Relaxed structures: P42/mnm V8N(100) on F-43m GaSb(100)

3 cells of V8N(100) on 4 of GaSb(100), with [010] along [01-1]; the film is strained by −0.4% and −2.5% in the plane and +1.6% along its normal. The learned potential PET-MAD placed the film on the substrate, for up to three pairs of terminations. DFT then relaxed up to 6 Å on each side of the interface, with the rest of the substrate held and the rest of the film rigid, and the same atoms of each slab alone.

The interface (32 Ga, 9 N, 32 Sb and 72 V atoms), relaxed in r2SCAN+rVV10:
145
Lattice="0 8.6404 0 -8.6404 0 0 0 0 50.4" pbc="T T F"
Sb -2.249 0.001 6.788
Sb -6.569 4.321 6.788
Ga -2.153 1.584 8.776
Ga -6.476 2.728 8.773
Ga -6.473 5.904 8.776
Ga -2.156 7.048 8.773
Sb -8.637 2.159 10.196
Sb -4.316 2.17 10.193
Sb -8.636 6.491 10.193
Sb -4.317 6.479 10.196
Ga -8.618 0.004 11.748
Ga -4.343 0.006 11.737
Ga -4.298 4.324 11.748
Ga -0.023 4.326 11.737
Sb -6.48 0 13.277
Sb -2.16 0 13.277
Sb -6.48 4.32 13.277
Sb -2.16 4.32 13.277
Ga -6.48 2.16 14.804
Ga -2.16 2.16 14.804
Ga -6.48 6.48 14.804
Ga -2.16 6.48 14.804
Sb -4.32 2.16 16.332
Sb 0 2.16 16.332
Sb -4.32 6.48 16.332
Sb 0 6.48 16.332
Ga -4.32 0 17.859
Ga 0 0 17.859
Ga -4.32 4.32 17.859
Ga 0 4.32 17.859
Sb -6.48 0 19.387
Sb -2.16 0 19.387
Sb -6.48 4.32 19.387
Sb -2.16 4.32 19.387
Ga -6.48 2.16 20.914
Ga -2.16 2.16 20.914
Ga -6.48 6.48 20.914
Ga -2.16 6.48 20.914
Sb -4.32 2.16 22.441
Sb 0 2.16 22.441
Sb -4.32 6.48 22.441
Sb 0 6.48 22.441
Ga -4.32 0 23.969
Ga 0 0 23.969
Ga -4.32 4.32 23.969
Ga 0 4.32 23.969
Sb -6.48 0 25.496
Sb -2.16 0 25.496
Sb -6.48 4.32 25.496
Sb -2.16 4.32 25.496
Ga -6.48 2.15 27.024
Ga -2.159 2.21 26.986
Ga -6.48 6.464 27.087
Ga -2.16 6.483 27.057
Sb -4.29 2.184 28.539
Sb -0.028 2.184 28.54
Sb -4.276 6.18 28.651
Sb -0.044 6.18 28.65
Ga -3.579 0.078 30.243
Ga -0.738 0.078 30.244
Sb -6.479 0.105 30.288
V -3.641 4.657 30.827
V -0.676 4.656 30.827
V -2.159 6.457 30.824
V -6.479 4.917 30.925
Sb -2.159 2.495 31.003
Ga -7.79 2.619 31.099
Ga -5.167 2.62 31.098
V -7.999 6.692 31.252
V -4.958 6.693 31.252
V -2.159 0.129 32.607
V -7.948 0.169 32.723
V -5.01 0.169 32.724
V -7.902 4.37 33.126
V -5.054 4.37 33.126
V -2.158 4.358 33.123
V -6.478 2.17 33.188
V -3.63 2.218 33.16
V -0.686 2.217 33.16
V -6.479 6.482 33.338
V -3.587 6.462 33.253
V -0.731 6.461 33.253
N -2.159 7.602 34.107
N -7.936 7.578 34.184
N -5.022 7.578 34.184
V -3.586 8.566 35.138
V -0.732 8.566 35.138
V -7.921 2.119 35.18
V -5.038 2.119 35.18
V -2.159 2.142 35.19
V -6.48 8.554 35.166
V -6.477 4.224 35.293
V -3.593 4.229 35.277
V -0.721 4.229 35.277
V -7.931 6.21 35.549
V -5.024 6.21 35.549
V -2.157 6.238 35.509
V -6.48 1.9 37.184
V -3.6 1.9 37.184
V -0.72 1.9 37.184
V -7.925 8.561 37.433
V -5.045 8.561 37.433
V -2.165 8.561 37.433
V -6.474 6.467 37.543
V -3.594 6.467 37.543
V -0.714 6.467 37.543
V -7.915 4.231 37.554
V -5.035 4.231 37.554
V -2.155 4.231 37.554
N -6.475 3.25 38.556
N -3.595 3.25 38.556
N -0.715 3.25 38.556
V -7.916 2.25 39.529
V -5.036 2.25 39.529
V -2.156 2.25 39.529
V -6.479 0 39.553
V -3.599 0 39.553
V -0.719 0 39.553
V -7.915 6.551 39.693
V -5.035 6.551 39.693
V -2.155 6.551 39.693
V -6.476 4.579 39.944
V -3.596 4.579 39.944
V -0.716 4.579 39.944
V -7.917 0.193 41.555
V -5.036 0.193 41.555
V -2.156 0.193 41.555
V -6.475 2.225 41.717
V -3.595 2.225 41.717
V -0.715 2.225 41.717
V -7.916 4.336 41.941
V -5.036 4.336 41.941
V -2.156 4.336 41.941
V -6.478 6.64 41.946
V -3.598 6.64 41.946
V -0.717 6.64 41.946
N -7.915 7.446 43.067
N -5.035 7.446 43.067
N -2.154 7.446 43.067
V -6.474 0.061 43.604
V -3.594 0.061 43.604
V -0.714 0.061 43.604
V -7.911 2.209 43.641
V -5.03 2.209 43.641
V -2.15 2.209 43.641

The strained slab of P42/mnm V8N(100) alone (9 N and 72 V atoms), relaxed in r2SCAN+rVV10:
81
Lattice="0 8.6404 0 -8.6404 0 0 0 0 25.6" pbc="T T F"
V -7.61 6.491 6.521
V -4.73 6.49 6.521
V -1.85 6.49 6.521
V -6.593 4.645 6.613
V -3.713 4.645 6.613
V -0.833 4.646 6.613
V -7.973 0.262 8.064
V -5.093 0.262 8.064
V -2.213 0.262 8.064
V -6.504 2.28 8.38
V -3.624 2.28 8.38
V -0.744 2.28 8.379
V -7.954 4.399 8.578
V -5.074 4.399 8.578
V -2.194 4.399 8.578
V -6.478 6.548 8.651
V -3.598 6.548 8.651
V -0.718 6.548 8.651
N -7.915 7.684 9.511
N -5.035 7.684 9.511
N -2.155 7.684 9.511
V -6.49 0.053 10.48
V -3.61 0.053 10.48
V -0.73 0.053 10.48
V -7.919 2.202 10.523
V -5.039 2.202 10.523
V -2.159 2.202 10.523
V -6.476 4.289 10.679
V -3.596 4.29 10.679
V -0.716 4.29 10.679
V -7.928 6.334 10.898
V -5.048 6.334 10.898
V -2.168 6.334 10.898
V -6.477 1.986 12.549
V -3.597 1.986 12.549
V -0.717 1.986 12.549
V -7.923 0.006 12.797
V -5.043 0.006 12.797
V -2.163 0.006 12.797
V -7.912 4.316 12.918
V -5.032 4.316 12.918
V -2.152 4.316 12.918
V -6.472 6.552 12.907
V -3.591 6.552 12.907
V -0.711 6.552 12.907
N -6.473 3.336 13.921
N -3.592 3.336 13.921
N -0.712 3.336 13.921
V -6.477 0.086 14.918
V -3.597 0.086 14.918
V -0.717 0.086 14.918
V -7.914 2.336 14.894
V -5.034 2.336 14.894
V -2.153 2.336 14.894
V -7.912 6.637 15.057
V -5.032 6.637 15.057
V -2.152 6.637 15.057
V -6.474 4.664 15.309
V -3.594 4.664 15.309
V -0.713 4.664 15.309
V -7.914 0.279 16.92
V -5.034 0.279 16.92
V -2.154 0.279 16.92
V -6.473 2.31 17.082
V -3.593 2.31 17.082
V -0.712 2.31 17.082
V -7.914 4.422 17.305
V -5.034 4.422 17.305
V -2.154 4.422 17.305
V -6.475 6.726 17.311
V -3.595 6.726 17.311
V -0.715 6.726 17.311
N -7.912 7.532 18.432
N -5.032 7.532 18.432
N -2.152 7.532 18.432
V -6.472 0.147 18.968
V -3.592 0.147 18.968
V -0.712 0.147 18.968
V -7.908 2.295 19.006
V -5.028 2.295 19.006
V -2.148 2.295 19.006

The interface (32 Ga, 9 N, 32 Sb and 72 V atoms), relaxed in r2SCAN+rVV10:
145
Lattice="0 8.6404 0 -8.6404 0 0 0 0 50.4" pbc="T T F"
Ga -8.632 -0.001 7.68
Ga -4.312 4.32 7.68
Sb -6.141 0 7.795
Sb -2.484 0.003 7.799
Sb -6.805 4.323 7.799
Sb -1.821 4.32 7.795
Ga -6.482 2.159 9.402
Ga -2.161 2.16 9.405
Ga -6.481 6.48 9.405
Ga -2.162 6.48 9.402
Sb -4.321 2.171 10.976
Sb 0 2.151 10.976
Sb -4.32 6.472 10.976
Sb -0.001 6.491 10.976
Ga -4.32 0 12.495
Ga 0 0 12.495
Ga -4.32 4.32 12.495
Ga 0 4.32 12.495
Sb -6.48 0 14.022
Sb -2.16 0 14.022
Sb -6.48 4.32 14.022
Sb -2.16 4.32 14.022
Ga -6.48 2.16 15.55
Ga -2.16 2.16 15.55
Ga -6.48 6.48 15.55
Ga -2.16 6.48 15.55
Sb -4.32 2.16 17.077
Sb 0 2.16 17.077
Sb -4.32 6.48 17.077
Sb 0 6.48 17.077
Ga -4.32 0 18.605
Ga 0 0 18.605
Ga -4.32 4.32 18.605
Ga 0 4.32 18.605
Sb -6.48 0 20.132
Sb -2.16 0 20.132
Sb -6.48 4.32 20.132
Sb -2.16 4.32 20.132
Ga -6.48 2.16 21.659
Ga -2.16 2.16 21.659
Ga -6.48 6.48 21.659
Ga -2.16 6.48 21.659
Sb -4.32 2.16 23.187
Sb 0 2.16 23.187
Sb -4.32 6.48 23.187
Sb 0 6.48 23.187
Ga -4.32 0 24.714
Ga 0 0 24.714
Ga -4.32 4.32 24.714
Ga 0 4.32 24.714
Sb -2.152 0.007 26.134
Sb -6.502 0.074 26.217
Sb -2.159 4.245 26.221
Sb -6.478 4.299 26.405
Ga -2.162 6.506 27.638
Ga -2.461 2.04 27.757
Ga -6.483 6.61 27.816
Ga -6.374 2.075 27.986
Sb -4.264 7.368 29.228
Ga -4.33 1.594 29.35
Sb -0.178 1.835 29.303
Sb -0.089 7.042 29.341
Sb -3.797 4.351 29.523
Ga -0.97 4.436 29.78
V -6.468 1.576 31.046
V -6.447 7.263 31.118
V -6.416 4.42 31.157
V -4.438 0.121 31.499
V -2.351 1.58 31.469
V -2.328 7.288 31.491
V -0.166 0.108 31.599
V -4.516 5.899 31.628
V -4.547 2.942 31.685
V -0.163 3.012 31.797
V -2.398 4.437 31.846
V -0.161 5.838 31.801
N -7.699 1.526 32.505
N -7.708 7.323 32.53
N -7.691 4.423 32.592
V -6.728 0.11 33.523
V -2.425 0.104 33.636
V -4.533 1.517 33.63
V -6.721 2.969 33.563
V -6.719 5.873 33.573
V -4.53 7.325 33.616
V -4.545 4.427 33.712
V -2.441 2.962 33.766
V -2.442 5.887 33.773
V -0.421 1.523 33.918
V -0.419 7.331 33.926
V -0.422 4.423 34.019
V -4.751 0.1 35.61
V -4.775 2.974 35.646
V -4.771 5.868 35.643
V -6.752 1.534 35.843
V -6.749 7.307 35.847
V -0.177 0.103 35.95
V -6.758 4.421 35.864
V -2.429 1.543 35.966
V -0.179 2.968 35.975
V -2.421 4.421 36.01
V -0.181 5.878 35.981
V -2.426 7.298 35.967
N -3.404 0.1 36.989
N -3.404 2.98 36.989
N -3.404 5.86 36.989
V -6.622 0.096 38.002
V -4.387 1.539 37.99
V -6.622 2.976 38.002
V -4.387 4.419 37.99
V -6.622 5.856 38.002
V -4.387 7.299 37.99
V -0.067 1.542 38.111
V -0.067 4.422 38.111
V -0.067 7.302 38.111
V -2.044 0.102 38.336
V -2.044 2.983 38.336
V -2.044 5.863 38.336
V -6.424 1.536 40.026
V -6.424 4.416 40.026
V -6.424 7.296 40.026
V -4.383 0.096 40.228
V -4.383 2.976 40.228
V -4.383 5.856 40.228
V -2.27 1.538 40.319
V -2.27 4.418 40.319
V -2.27 7.298 40.319
V -0.074 0.099 40.391
V -0.074 2.979 40.391
V -0.074 5.859 40.391
N -7.789 1.538 41.486
N -7.789 4.419 41.486
N -7.789 7.299 41.486
V -6.584 0.098 42.14
V -6.584 2.978 42.14
V -6.584 5.859 42.14
V -4.443 1.534 42.291
V -4.443 4.414 42.291
V -4.443 7.295 42.291
V -2.359 0.095 42.365
V -2.359 2.975 42.365
V -2.359 5.855 42.365
V -0.533 1.539 42.783
V -0.533 4.419 42.783
V -0.533 7.299 42.783

The strained slab of P42/mnm V8N(100) alone (9 N and 72 V atoms), relaxed in r2SCAN+rVV10:
81
Lattice="0 8.6404 0 -8.6404 0 0 0 0 25.6" pbc="T T F"
V -6.335 1.54 6.983
V -6.335 4.42 6.983
V -6.335 7.3 6.983
V -4.446 0.1 7.423
V -2.407 1.539 7.439
V -4.446 2.98 7.423
V -2.406 4.419 7.439
V -4.446 5.86 7.423
V -2.406 7.299 7.439
V -0.281 0.099 7.606
V -0.28 2.979 7.606
V -0.28 5.859 7.606
N -7.706 1.539 8.281
N -7.705 4.42 8.281
N -7.705 7.3 8.281
V -6.739 0.099 9.361
V -6.739 2.98 9.361
V -6.739 5.86 9.362
V -4.551 1.539 9.468
V -4.551 4.42 9.468
V -4.551 7.3 9.468
V -2.456 0.099 9.565
V -2.456 2.979 9.565
V -2.456 5.86 9.565
V -0.405 1.54 9.747
V -0.405 4.42 9.747
V -0.405 7.3 9.747
V -4.774 0.099 11.444
V -4.774 2.979 11.444
V -4.774 5.859 11.444
V -6.761 1.539 11.657
V -6.761 4.419 11.657
V -6.761 7.299 11.657
V -0.196 0.1 11.764
V -2.436 1.54 11.806
V -0.196 2.98 11.764
V -2.436 4.421 11.806
V -0.196 5.86 11.764
V -2.436 7.301 11.806
N -3.418 0.1 12.805
N -3.418 2.98 12.805
N -3.418 5.86 12.805
V -6.636 0.095 13.818
V -4.401 1.538 13.806
V -6.636 2.975 13.818
V -4.401 4.419 13.806
V -6.636 5.856 13.818
V -4.401 7.299 13.806
V -0.081 1.541 13.927
V -0.081 4.421 13.927
V -0.081 7.301 13.927
V -2.058 0.102 14.152
V -2.058 2.982 14.152
V -2.058 5.862 14.152
V -6.438 1.535 15.842
V -6.438 4.415 15.842
V -6.438 7.296 15.842
V -4.397 0.096 16.044
V -4.397 2.976 16.044
V -4.397 5.856 16.044
V -2.284 1.538 16.135
V -2.284 4.418 16.135
V -2.284 7.298 16.135
V -0.088 0.098 16.207
V -0.088 2.978 16.207
V -0.088 5.859 16.207
N -7.803 1.538 17.302
N -7.803 4.418 17.302
N -7.803 7.298 17.302
V -6.598 0.098 17.956
V -6.598 2.978 17.956
V -6.598 5.858 17.956
V -4.457 1.534 18.107
V -4.457 4.414 18.107
V -4.457 7.294 18.107
V -2.373 0.094 18.181
V -2.373 2.974 18.181
V -2.373 5.854 18.181
V -0.547 1.538 18.599
V -0.547 4.418 18.599
V -0.547 7.299 18.599

The interface (32 Ga, 9 N, 32 Sb and 72 V atoms), relaxed in r2SCAN+rVV10:
145
Lattice="0 8.6404 0 -8.6404 0 0 0 0 50.4" pbc="T T F"
Sb -2.249 0.001 6.866
Sb -6.569 4.321 6.866
Ga -2.153 1.584 8.854
Ga -6.476 2.728 8.851
Ga -6.473 5.904 8.854
Ga -2.156 7.048 8.851
Sb -8.637 2.159 10.274
Sb -4.316 2.17 10.271
Sb -8.636 6.491 10.271
Sb -4.317 6.479 10.274
Ga -8.618 0.004 11.826
Ga -4.343 0.006 11.815
Ga -4.298 4.324 11.826
Ga -0.023 4.326 11.815
Sb -6.48 0 13.355
Sb -2.16 0 13.355
Sb -6.48 4.32 13.355
Sb -2.16 4.32 13.355
Ga -6.48 2.16 14.882
Ga -2.16 2.16 14.882
Ga -6.48 6.48 14.882
Ga -2.16 6.48 14.882
Sb -4.32 2.16 16.41
Sb 0 2.16 16.41
Sb -4.32 6.48 16.41
Sb 0 6.48 16.41
Ga -4.32 0 17.937
Ga 0 0 17.937
Ga -4.32 4.32 17.937
Ga 0 4.32 17.937
Sb -6.48 0 19.465
Sb -2.16 0 19.465
Sb -6.48 4.32 19.465
Sb -2.16 4.32 19.465
Ga -6.48 2.16 20.992
Ga -2.16 2.16 20.992
Ga -6.48 6.48 20.992
Ga -2.16 6.48 20.992
Sb -4.32 2.16 22.519
Sb 0 2.16 22.519
Sb -4.32 6.48 22.519
Sb 0 6.48 22.519
Ga -4.32 0 24.047
Ga 0 0 24.047
Ga -4.32 4.32 24.047
Ga 0 4.32 24.047
Sb -6.48 0 25.574
Sb -2.16 0 25.574
Sb -6.48 4.32 25.574
Sb -2.16 4.32 25.574
Ga -6.543 2.129 27.013
Ga -2.216 2.193 27.016
Ga -6.464 6.506 27.143
Ga -2.076 6.456 27.252
Sb -4.398 2.181 28.517
Sb -0.057 2.173 28.523
Sb -4.322 6.562 28.735
Sb -8.457 6.333 28.908
Ga -4.793 4.264 30.148
Ga -7.551 4.08 30.227
Sb -7.17 0.129 30.315
Ga -4.189 0.195 30.299
Sb -1.902 4.029 30.355
Ga -1.474 0.707 30.488
V -7.502 6.428 31.918
V -4.547 6.434 31.859
V -1.595 6.399 31.927
V -4.561 2.311 32.333
V -6.072 4.412 32.333
V -7.444 2.303 32.367
V -1.715 2.336 32.517
V -0.274 4.427 32.504
V -3.261 4.493 32.526
V -5.892 0.141 32.6
V -3.027 0.111 32.557
V -0.173 0.127 32.624
N -4.499 7.628 33.348
N -7.378 7.653 33.384
N -1.626 7.653 33.383
V -5.959 6.671 34.372
V -3.084 6.674 34.357
V -0.201 6.672 34.397
V -5.987 2.379 34.516
V -7.423 4.478 34.462
V -4.578 4.475 34.463
V -1.679 4.477 34.514
V -3.122 2.39 34.557
V -0.209 2.381 34.58
V -7.383 0.376 34.798
V -4.521 0.364 34.771
V -1.642 0.378 34.814
V -5.966 4.702 36.442
V -3.085 4.718 36.464
V -0.206 4.718 36.464
V -7.396 6.697 36.683
V -4.522 6.696 36.669
V -1.635 6.708 36.683
V -5.955 0.127 36.794
V -3.087 0.134 36.789
V -0.198 0.14 36.808
V -7.412 2.376 36.815
V -4.529 2.378 36.806
V -1.649 2.377 36.82
N -5.968 3.358 37.817
N -3.087 3.358 37.817
N -0.207 3.358 37.817
V -7.406 4.341 38.818
V -4.526 4.341 38.818
V -1.646 4.341 38.818
V -5.963 6.576 38.83
V -3.083 6.576 38.83
V -0.203 6.576 38.83
V -7.409 0.021 38.94
V -4.529 0.021 38.94
V -1.649 0.021 38.94
V -5.97 1.998 39.165
V -3.09 1.998 39.165
V -0.209 1.998 39.165
V -7.403 6.378 40.854
V -4.523 6.378 40.854
V -1.643 6.378 40.854
V -7.406 2.224 41.148
V -4.525 2.224 41.148
V -1.645 2.224 41.148
V -5.963 4.336 41.056
V -3.083 4.336 41.056
V -0.203 4.336 41.056
V -5.966 0.028 41.219
V -3.086 0.028 41.219
V -0.206 0.028 41.219
N -7.406 7.743 42.314
N -4.526 7.743 42.314
N -1.646 7.743 42.314
V -5.966 6.538 42.968
V -3.086 6.538 42.968
V -0.205 6.538 42.968
V -7.402 4.397 43.12
V -4.521 4.397 43.12
V -1.641 4.397 43.12
V -5.962 2.313 43.194
V -3.082 2.313 43.194
V -0.202 2.313 43.194
V -7.406 0.486 43.611
V -4.526 0.486 43.611
V -1.646 0.486 43.611
